Relaxed structures from a DFT study of interstitial Ni at the P core of the 30° Shockley partial in GaP (F-43m)

They can include metastable forms and reference structures, such as a clean host or a free molecule. Learned potentials proposed many of the starting structures, and made any amorphous part.

The defect in the dipole's cell (Ga288NiP288, charge -2), relaxed in r2SCAN:
577
Lattice="20.6184 -18.908 0.9328 19.5518 18.908 -0.8187 0 0 15.4207" pbc="T T T"
P 12.017 9.045 -0.344
Ga 27.627 9.858 -0.276
P 16.533 5.894 -0.176
Ga 25.443 6.684 -0.195
P 18.743 9.035 -0.154
P 25.417 9.04 -0.198
Ga 14.26 9.823 -0.223
P 14.286 12.19 -0.196
P 21.071 2.744 -0.067
Ga 16.583 3.531 -0.113
Ga 23.286 3.535 -0.091
P 23.226 5.893 -0.143
Ga 18.762 6.674 -0.143
Ga 20.971 9.822 -0.148
P 20.978 12.181 -0.113
Ga 16.529 12.97 -0.122
Ga 23.203 12.977 -0.141
P 23.238 15.333 -0.065
Ga 14.519 0.377 0.03
Ga 21.179 0.386 0.045
P 16.589 15.33 -0.037
Ga 18.833 16.132 -0.008
P 12.327 -0.417 0.096
Ga 25.827 -2.747 0.23
Ga 12.434 -2.772 0.259
P 28.169 -6.673 0.389
Ga 10.303 -5.949 0.428
P 10.264 -3.625 0.41
P 30.425 -3.45 0.389
Ga 30.408 -5.838 0.481
P 8.075 -6.713 0.571
Ga 5.905 -2.75 0.696
Ga 32.692 -2.703 0.829
P 5.959 -0.389 0.859
Ga 3.802 0.402 0.937
P 39.622 -0.408 1.08
Ga 37.427 0.395 1.13
P 32.863 -0.356 1.232
P 4.063 2.765 1.166
Ga 6.341 3.525 1.233
P 6.388 5.898 1.33
Ga 33.164 3.603 1.444
P 33.203 5.951 1.478
Ga 8.645 6.65 1.495
P 10.974 2.695 1.631
P 30.951 2.888 1.61
Ga 28.76 6.742 1.61
P 28.744 9.086 1.63
Ga 10.894 9.856 1.558
Ga 13.194 3.52 1.729
P 13.16 5.889 1.657
P 26.561 5.907 1.724
Ga 15.396 6.674 1.737
P 15.387 9.039 1.717
Ga 24.303 9.82 1.739
P 17.719 2.745 1.837
P 24.407 2.749 1.839
Ga 19.942 3.528 1.848
Ga 26.615 3.546 1.777
P 19.884 5.888 1.792
Ga 22.107 6.674 1.784
P 22.081 9.031 1.776
Ga 17.622 9.821 1.77
P 17.64 12.183 1.807
P 24.298 12.172 1.771
Ga 19.873 12.973 1.825
P 9.133 -0.577 1.866
P 28.886 -0.391 1.882
Ga 24.535 0.39 1.936
P 19.924 15.333 1.908
Ga 22.158 16.136 1.887
P 15.619 -0.398 2.003
P 22.326 -0.403 1.971
Ga 11.206 0.358 2.033
Ga 17.832 0.387 1.975
P 18.007 -16.143 2.126
Ga 20.233 -15.347 2.097
P 20.235 -3.545 2.104
Ga 15.752 -2.754 2.121
Ga 22.456 -2.761 2.108
P 20.298 -12.984 2.169
Ga 15.865 -12.181 2.223
Ga 22.532 -12.2 2.183
P 15.87 -9.825 2.243
P 22.552 -9.836 2.206
Ga 24.79 -9.057 2.25
Ga 18.09 -9.043 2.203
P 18.069 -6.686 2.183
P 24.78 -6.693 2.221
Ga 20.291 -5.903 2.171
P 13.547 -3.546 2.199
P 26.974 -3.538 2.198
Ga 29.204 -2.71 2.239
Ga 30.937 0.63 2.242
Ga 13.6 -5.901 2.252
Ga 27.016 -5.9 2.29
P 29.281 -9.87 2.393
Ga 11.414 -9.044 2.359
P 11.39 -6.694 2.372
P 31.533 -6.668 2.444
Ga 9.182 -2.825 2.372
Ga 6.961 -5.943 2.518
P 6.973 -3.606 2.585
Ga 33.785 -5.912 2.654
P 33.836 -3.55 2.739
Ga 36.103 -2.779 2.832
Ga 7.214 0.375 2.765
P 2.733 -0.403 2.872
Ga 0.539 0.399 2.926
P 36.328 -0.42 3.038
Ga 34.139 0.36 3.131
P 7.476 2.721 3.176
P 34.247 2.75 3.327
Ga 32.097 6.731 3.419
Ga 9.761 3.437 3.478
Ga 29.886 3.702 3.548
P 9.771 5.834 3.463
P 29.858 6.024 3.539
P 12.015 9.041 3.513
Ga 12.008 6.657 3.559
Ga 14.256 9.825 3.633
Ga 27.635 9.843 3.58
P 14.349 2.735 3.698
P 27.727 2.76 3.697
Ga 16.58 3.525 3.745
P 16.528 5.888 3.68
P 23.231 5.892 3.709
Ga 18.759 6.671 3.713
Ga 25.448 6.688 3.658
P 18.742 9.033 3.7
P 25.419 9.042 3.656
Ga 20.971 9.821 3.708
P 14.278 12.194 3.662
P 20.981 12.182 3.743
Ga 16.522 12.97 3.737
Ga 23.209 12.974 3.716
Ga 27.802 0.377 3.825
P 21.075 2.744 3.783
Ga 23.288 3.533 3.761
P 16.576 15.332 3.827
P 23.252 15.335 3.794
Ga 18.819 16.131 3.848
P 18.996 -0.401 3.895
P 25.608 -0.405 3.901
Ga 14.483 0.379 3.932
Ga 21.203 0.386 3.883
P 21.332 -16.139 4.019
Ga 23.579 -15.348 4.029
P 16.896 -3.547 4.042
Ga 19.107 -2.759 4.018
P 12.266 -0.418 4.042
Ga 16.903 -15.35 4.069
P 16.964 -12.986 4.134
P 23.644 -12.983 4.113
Ga 19.187 -12.198 4.103
P 19.203 -9.835 4.127
Ga 21.431 -9.051 4.129
P 21.415 -6.691 4.107
Ga 16.949 -5.903 4.109
Ga 23.645 -5.911 4.133
P 23.59 -3.551 4.058
Ga 12.434 -2.769 4.137
Ga 25.818 -2.756 4.092
Ga 25.891 -12.206 4.178
P 25.917 -9.835 4.193
Ga 14.758 -9.044 4.178
P 14.735 -6.692 4.161
P 28.172 -6.67 4.244
P 30.438 -3.446 4.24
P 12.544 -9.835 4.254
Ga 28.162 -9.052 4.294
Ga 10.274 -5.909 4.322
Ga 30.412 -5.835 4.334
P 8.066 -6.718 4.432
P 10.232 -3.547 4.35
Ga 5.934 -2.785 4.553
Ga 32.727 -2.734 4.671
P 6.124 -0.417 4.715
Ga 31.003 0.627 4.722
Ga 3.909 0.394 4.789
P 39.575 -0.407 4.942
Ga 37.377 0.397 5.008
P 4.08 2.762 5.02
P 33.049 -0.413 5.076
Ga 6.345 3.534 5.088
P 6.39 5.903 5.183
Ga 33.184 3.608 5.274
P 33.21 5.953 5.325
P 30.986 2.872 5.426
Ga 8.644 6.656 5.353
Ga 10.893 9.858 5.414
P 10.937 2.662 5.504
P 13.148 5.869 5.516
Ga 28.756 6.742 5.492
P 28.745 9.082 5.497
Ga 13.185 3.493 5.592
Ga 26.607 3.547 5.612
P 19.888 5.889 5.646
P 26.557 5.907 5.58
Ga 15.388 6.662 5.592
Ga 22.111 6.673 5.637
P 15.382 9.03 5.571
P 22.081 9.03 5.631
Ga 17.619 9.814 5.625
Ga 24.303 9.815 5.596
P 24.294 12.167 5.633
P 29.061 -0.341 5.728
P 17.732 2.746 5.688
P 24.401 2.748 5.694
Ga 19.952 3.531 5.701
P 17.639 12.177 5.659
Ga 19.872 12.969 5.678
Ga 22.153 16.135 5.738
P 15.693 -0.409 5.823
P 22.308 -0.406 5.833
Ga 17.887 0.389 5.808
Ga 24.506 0.389 5.812
P 19.921 15.33 5.757
P 17.995 -16.142 5.985
Ga 20.225 -15.346 5.955
P 20.293 -12.983 6.026
Ga 22.528 -12.195 6.039
P 18.07 -6.687 6.038
Ga 20.291 -5.904 6.026
P 13.585 -3.574 6.036
P 20.234 -3.547 5.958
Ga 15.783 -2.767 5.966
Ga 22.454 -2.763 5.964
Ga 11.177 0.344 6.029
Ga 15.871 -12.18 6.074
P 15.872 -9.826 6.096
P 22.552 -9.831 6.062
Ga 24.791 -9.051 6.109
Ga 18.092 -9.044 6.057
P 24.786 -6.684 6.077
Ga 13.622 -5.927 6.098
Ga 27.025 -5.887 6.144
P 26.994 -3.519 6.051
Ga 29.232 -2.677 6.088
P 29.28 -9.866 6.249
Ga 11.427 -9.086 6.194
P 11.419 -6.748 6.19
P 31.529 -6.667 6.301
Ga 6.959 -5.963 6.386
Ga 9.169 -2.895 6.381
Ga 33.78 -5.911 6.518
P 6.952 -3.621 6.472
P 33.822 -3.546 6.616
Ga 36.083 -2.767 6.696
P 2.741 -0.401 6.684
Ga 0.546 0.401 6.745
Ga 7.075 0.39 6.741
P 36.254 -0.403 6.926
Ga 34.049 0.422 7.048
P 7.459 2.729 7.038
P 9.164 -0.606 7.084
P 34.231 2.786 7.193
P 9.766 5.839 7.32
Ga 32.096 6.712 7.274
Ga 9.76 3.446 7.357
Ga 29.891 3.593 7.384
P 29.875 5.949 7.386
Ga 12.007 6.658 7.417
P 12.014 9.041 7.367
Ga 27.627 9.839 7.439
P 14.376 2.737 7.55
P 27.708 2.774 7.543
P 16.535 5.894 7.534
Ga 25.444 6.679 7.516
P 25.416 9.034 7.514
Ga 14.258 9.82 7.487
P 14.283 12.187 7.514
Ga 27.876 0.421 7.62
P 21.077 2.744 7.64
Ga 16.598 3.535 7.596
Ga 23.29 3.534 7.618
P 23.227 5.892 7.566
Ga 18.765 6.675 7.567
P 18.741 9.034 7.556
Ga 20.97 9.819 7.563
P 20.972 12.178 7.6
Ga 16.525 12.968 7.587
Ga 23.197 12.966 7.576
P 25.664 -0.393 7.729
Ga 14.631 0.387 7.748
Ga 21.199 0.386 7.747
P 16.583 15.328 7.671
P 23.216 15.323 7.653
Ga 18.824 16.131 7.699
P 12.478 -0.45 7.836
P 18.998 -0.402 7.757
P 21.335 -16.139 7.869
Ga 16.9 -15.344 7.93
Ga 23.581 -15.348 7.884
P 16.902 -3.551 7.901
P 23.596 -3.543 7.911
Ga 19.112 -2.759 7.875
Ga 25.826 -2.747 7.94
P 16.961 -12.98 7.992
P 23.643 -12.983 7.965
Ga 19.185 -12.194 7.961
Ga 25.892 -12.214 8.038
P 19.203 -9.832 7.983
Ga 14.756 -9.055 8.035
Ga 21.431 -9.048 7.985
P 14.738 -6.701 8.021
P 21.417 -6.687 7.962
Ga 16.952 -5.908 7.965
Ga 23.648 -5.904 7.988
Ga 12.498 -2.817 7.979
P 12.541 -9.85 8.112
P 25.916 -9.841 8.05
P 28.167 -6.671 8.1
P 30.423 -3.449 8.1
Ga 28.159 -9.052 8.15
Ga 10.326 -6.061 8.155
Ga 30.407 -5.836 8.192
P 10.351 -3.751 8.171
P 8.075 -6.732 8.29
Ga 5.877 -2.783 8.425
Ga 32.692 -2.702 8.539
P 5.918 -0.413 8.602
Ga 3.765 0.413 8.666
P 39.607 -0.408 8.775
Ga 37.416 0.397 8.831
P 32.863 -0.355 8.942
P 4.059 2.768 8.884
Ga 6.343 3.518 8.969
P 6.388 5.892 9.046
Ga 33.163 3.602 9.155
P 33.202 5.949 9.19
Ga 8.642 6.654 9.216
P 10.991 2.685 9.341
P 30.95 2.887 9.321
Ga 28.76 6.732 9.322
P 28.749 9.073 9.343
Ga 10.893 9.857 9.269
P 9.225 -0.614 9.364
Ga 13.216 3.519 9.444
P 13.164 5.887 9.368
P 26.561 5.903 9.435
Ga 15.4 6.674 9.448
P 15.386 9.038 9.428
P 17.736 2.749 9.545
Ga 26.615 3.542 9.488
P 19.891 5.893 9.502
Ga 22.113 6.677 9.494
P 22.085 9.035 9.486
Ga 17.621 9.82 9.481
Ga 24.307 9.822 9.451
P 17.635 12.181 9.517
P 24.304 12.176 9.484
Ga 19.867 12.97 9.537
P 28.884 -0.391 9.594
Ga 24.536 0.389 9.648
P 24.407 2.748 9.55
Ga 19.954 3.534 9.556
P 19.907 15.329 9.617
Ga 22.134 16.133 9.604
P 15.713 -0.405 9.698
P 22.327 -0.403 9.685
Ga 11.329 0.352 9.707
Ga 17.899 0.392 9.678
P 18.002 -16.142 9.836
Ga 20.228 -15.344 9.808
P 20.237 -3.544 9.817
Ga 15.793 -2.764 9.827
Ga 22.458 -2.76 9.82
P 20.294 -12.982 9.88
Ga 15.865 -12.182 9.934
Ga 22.528 -12.198 9.894
P 22.549 -9.834 9.917
Ga 18.09 -9.044 9.915
P 18.071 -6.687 9.897
P 24.778 -6.69 9.933
Ga 20.292 -5.903 9.882
P 13.598 -3.576 9.911
P 26.972 -3.536 9.91
P 15.87 -9.827 9.956
Ga 24.787 -9.055 9.964
Ga 13.627 -5.93 9.958
Ga 27.014 -5.899 10.002
Ga 9.221 -2.904 10.049
Ga 29.203 -2.709 9.95
Ga 30.936 0.629 9.954
P 29.279 -9.867 10.104
Ga 11.434 -9.102 10.065
P 11.433 -6.77 10.076
P 31.531 -6.668 10.154
Ga 6.971 -5.94 10.238
P 6.983 -3.594 10.303
Ga 33.784 -5.913 10.364
P 33.834 -3.55 10.448
Ga 36.1 -2.779 10.542
Ga 7.218 0.343 10.474
P 2.678 -0.406 10.571
Ga 0.499 0.403 10.625
P 36.326 -0.419 10.746
Ga 34.138 0.361 10.841
P 7.512 2.69 10.882
P 34.244 2.752 11.041
Ga 32.099 6.724 11.139
Ga 9.796 3.434 11.208
P 9.777 5.833 11.168
P 12.016 9.044 11.222
Ga 29.886 3.7 11.26
P 29.859 6.022 11.252
Ga 12.013 6.662 11.27
Ga 14.258 9.827 11.344
Ga 27.636 9.844 11.29
P 14.374 2.744 11.406
P 27.727 2.759 11.409
P 16.537 5.896 11.39
P 23.232 5.893 11.421
Ga 18.766 6.676 11.422
Ga 25.448 6.688 11.369
P 18.745 9.036 11.41
P 25.421 9.042 11.367
Ga 20.973 9.823 11.418
P 14.277 12.196 11.372
Ga 16.521 12.971 11.448
Ga 23.206 12.977 11.427
Ga 27.8 0.376 11.538
P 21.077 2.746 11.496
Ga 16.595 3.534 11.452
Ga 23.289 3.534 11.472
P 20.98 12.182 11.452
P 16.572 15.332 11.538
P 23.241 15.334 11.496
P 19.005 -0.399 11.623
P 25.606 -0.404 11.615
Ga 14.566 0.385 11.589
Ga 21.209 0.388 11.603
Ga 18.813 16.132 11.562
P 21.323 -16.138 11.729
Ga 23.571 -15.345 11.75
Ga 19.113 -2.757 11.734
P 12.391 -0.419 11.668
Ga 16.9 -15.349 11.781
P 16.961 -12.984 11.847
P 23.64 -12.981 11.823
Ga 19.185 -12.196 11.816
P 19.2 -9.833 11.841
Ga 21.428 -9.05 11.841
P 21.412 -6.689 11.82
Ga 16.953 -5.903 11.825
Ga 23.643 -5.909 11.846
P 16.903 -3.546 11.765
P 23.588 -3.549 11.772
Ga 12.457 -2.78 11.82
Ga 25.817 -2.755 11.804
Ga 25.89 -12.212 11.896
P 25.917 -9.839 11.904
Ga 14.759 -9.046 11.895
P 14.741 -6.694 11.885
P 12.548 -9.845 11.982
Ga 28.161 -9.052 12.007
P 28.171 -6.67 11.954
Ga 10.308 -5.956 11.99
Ga 30.412 -5.835 12.045
P 10.282 -3.62 12
P 30.438 -3.446 11.95
P 8.081 -6.719 12.14
Ga 5.913 -2.758 12.271
Ga 32.728 -2.734 12.382
P 6.031 -0.397 12.41
Ga 31.005 0.626 12.435
Ga 3.847 0.393 12.479
P 39.565 -0.407 12.655
Ga 37.371 0.396 12.72
P 4.074 2.758 12.728
P 33.052 -0.413 12.788
Ga 6.357 3.497 12.808
P 6.396 5.88 12.886
P 9.099 -0.527 12.977
Ga 33.184 3.609 12.991
P 33.209 5.955 13.047
P 30.986 2.872 13.138
Ga 8.647 6.647 13.064
Ga 10.893 9.857 13.124
P 10.99 2.7 13.198
P 13.166 5.894 13.223
Ga 28.756 6.747 13.203
P 28.745 9.087 13.209
Ga 13.205 3.525 13.299
Ga 26.606 3.549 13.324
P 26.557 5.91 13.291
Ga 15.4 6.678 13.302
Ga 22.111 6.676 13.348
P 15.389 9.042 13.281
P 22.084 9.033 13.341
Ga 17.625 9.821 13.335
Ga 24.305 9.823 13.305
P 24.302 12.175 13.338
P 29.062 -0.341 13.44
P 17.73 2.748 13.402
P 24.4 2.749 13.407
Ga 19.949 3.531 13.413
P 19.889 5.891 13.357
P 17.641 12.182 13.369
Ga 19.873 12.972 13.389
Ga 22.154 16.138 13.449
P 15.669 -0.399 13.546
Ga 11.171 0.345 13.542
Ga 17.868 0.39 13.531
Ga 24.503 0.39 13.528
P 19.923 15.332 13.467
P 22.303 -0.405 13.555
P 17.992 -16.142 13.695
Ga 20.221 -15.345 13.667
P 20.292 -12.982 13.736
Ga 20.288 -5.903 13.741
P 20.231 -3.544 13.678
Ga 15.769 -2.757 13.679
Ga 22.451 -2.761 13.679
Ga 15.87 -12.177 13.789
Ga 22.527 -12.195 13.751
P 15.87 -9.822 13.816
P 22.552 -9.831 13.772
Ga 24.791 -9.051 13.819
Ga 18.09 -9.041 13.773
P 18.067 -6.684 13.757
P 24.786 -6.684 13.787
Ga 13.612 -5.909 13.811
P 13.57 -3.554 13.755
P 26.995 -3.519 13.762
Ga 29.232 -2.678 13.799
Ga 11.424 -9.067 13.914
P 11.412 -6.728 13.911
Ga 27.025 -5.887 13.855
Ga 9.156 -2.734 13.927
P 29.281 -9.872 13.957
P 31.529 -6.668 14.011
Ga 6.966 -5.93 14.087
Ga 33.78 -5.91 14.229
P 6.973 -3.595 14.16
P 33.823 -3.546 14.327
Ga 36.085 -2.767 14.409
P 2.724 -0.401 14.397
Ga 7.236 0.342 14.403
Ga 0.539 0.401 14.46
P 36.26 -0.403 14.644
Ga 34.053 0.42 14.763
P 7.475 2.715 14.751
P 34.233 2.784 14.906
Ga 9.761 3.429 15.048
P 9.775 5.832 15.025
Ga 32.091 6.73 14.992
Ni 9.264 -0.562 15.108
Ga 29.892 3.598 15.095
P 29.874 5.955 15.098
Ga 12.009 6.662 15.123
Ga 27.877 0.423 15.331
P 14.361 2.74 15.26
P 27.709 2.776 15.254
P 25.666 -0.392 15.44
P 18.97 -0.399 15.484
P 21.334 -16.139 15.577
Ga 16.901 -15.345 15.643
Ga 23.581 -15.348 15.591
P 16.882 -3.541 15.62
P 23.598 -3.544 15.623
Ga 19.096 -2.757 15.591
P 16.963 -12.982 15.704
P 23.645 -12.983 15.673
Ga 19.187 -12.195 15.673
Ga 25.896 -12.22 15.738
P 19.204 -9.833 15.695
Ga 21.432 -9.049 15.696
P 14.723 -6.685 15.74
P 21.418 -6.687 15.674
Ga 16.939 -5.898 15.681
Ga 23.649 -5.905 15.698
P 12.531 -9.826 15.836
P 25.919 -9.844 15.755
Ga 14.748 -9.04 15.75
Ga 28.162 -9.056 15.859
